Relaxed point defects in HgTe (P3121)

Each is one defect in a periodic cell, named by the atoms that it adds and removes. Nearby atoms may have rearranged, and its site needn't be the most stable one. Unless it was free, the lattice is the bulk crystal's, which may come from another functional.

Hg in place of one Te atom (Hg28Te26, charge -1, atomic moments summing to 0.6 μB), relaxed in r2SCAN+rVV10:
54
Lattice="6.8369 -3.9473 -10.2835 0 7.8946 -10.2835 6.8369 3.9473 10.2835" pbc="T T T"
Te 7.915 5.765 -15.485
Hg 5.27 6.525 -13.763
Hg 7.431 3.399 -13.298
Te 6.967 0.051 -12.068
Te 4.542 3.909 -11.98
Hg 10.048 3.808 -11.783
Hg 7.528 4.941 -10.66
Hg 7.655 -2.384 -10.418
Hg 5.404 1.378 -10.238
Hg 3.075 5.344 -10.143
Te 7.908 2.175 -8.687
Te 10.103 6.003 -8.71
Te 5.62 -1.888 -8.605
Te 3.32 2.092 -8.598
Te 5.607 6.005 -8.614
Te 1.01 6.065 -8.49
Hg 12.028 7.741 -7.006
Hg 7.503 7.79 -6.972
Hg 7.62 0.046 -6.925
Hg 3.086 7.846 -6.875
Hg 5.121 4.109 -6.685
Hg 0.586 4.117 -6.577
Hg 10.072 4.198 -6.634
Te 5.597 1.824 -5.209
Te 10.164 1.846 -5.177
Te 7.792 5.728 -5.189
Te 5.615 9.698 -5.174
Te 10.148 9.686 -5.211
Te 12.356 5.812 -5.089
Te 3.232 5.816 -5.037
Hg 9.885 -1.239 -3.547
Hg 7.657 10.422 -3.483
Hg 3.075 2.433 -3.415
Hg 7.583 2.419 -3.399
Hg 12.153 2.526 -3.404
Hg 9.678 6.52 -3.37
Hg 5.251 6.585 -3.326
Te 6.999 -0.132 -1.761
Te 2.412 -0.072 -1.701
Te 11.537 -0.097 -1.718
Te 4.723 3.865 -1.741
Te 9.23 3.859 -1.73
Te 7.115 7.841 -1.716
Hg 5.45 1.376 -0.046
Hg 9.998 1.416 0.014
Hg 7.704 5.322 0.04
Hg 3.15 5.13 0.123
Hg 5.485 9.217 0.074
Te 3.355 2.032 1.63
Te 7.883 2.049 1.663
Te 5.63 6.034 1.698
Hg 5.294 3.934 3.418
Hg 9.831 3.967 3.439
Te 7.877 5.758 5.136

Hg in place of one Te atom (Hg28Te26, charge -3, atomic moments summing to 0.6 μB), relaxed in r2SCAN+rVV10:
54
Lattice="6.8369 -3.9473 -10.2835 0 7.8946 -10.2835 6.8369 3.9473 10.2835" pbc="T T T"
Te 7.989 5.809 -15.497
Hg 5.532 6.46 -13.893
Hg 10.031 6.3 -13.669
Hg 7.383 3.211 -13.59
Te 6.977 0.011 -12.101
Te 4.764 3.92 -11.951
Hg 9.741 4.01 -11.963
Hg 7.349 4.864 -10.478
Hg 7.674 -2.345 -10.43
Hg 5.462 1.368 -10.237
Hg 3.042 5.15 -10.186
Te 10.045 6.001 -8.81
Te 7.867 2.204 -8.678
Te 5.663 -1.878 -8.556
Te 3.373 2.07 -8.582
Te 1.028 6.043 -8.521
Te 5.422 6.15 -8.412
Hg 11.934 7.677 -7.111
Hg 3.278 7.74 -6.982
Hg 7.577 7.796 -6.992
Hg 7.712 0.117 -6.875
Hg 10.039 4.197 -6.678
Hg 5.157 4.154 -6.532
Te 5.596 1.791 -5.186
Te 10.103 1.837 -5.191
Te 12.234 5.692 -5.222
Te 7.842 5.768 -5.174
Te 5.658 9.716 -5.199
Te 10.205 9.664 -5.159
Te 3.121 5.806 -4.972
Hg 12.173 2.487 -3.48
Hg 7.706 10.374 -3.468
Hg 3.1 2.351 -3.411
Hg 9.731 6.612 -3.308
Hg 5.093 6.603 -3.225
Hg 7.31 2.436 -3.109
Te 9.234 3.89 -1.765
Te 7.039 -0.162 -1.664
Te 2.444 -0.092 -1.67
Te 11.631 -0.009 -1.732
Te 4.719 3.841 -1.736
Te 7.063 7.827 -1.727
Hg 3.257 5.637 -0.062
Hg 5.368 1.322 -0.036
Hg 10.088 1.509 0
Hg 5.482 9.344 0.003
Hg 7.759 5.294 0.097
Te 7.918 2.067 1.644
Te 3.34 2.105 1.666
Te 5.668 6.053 1.71
Hg 9.801 3.899 3.418
Hg 5.111 4.017 3.5
Hg 7.403 8.018 3.648
Te 7.883 5.725 5.112
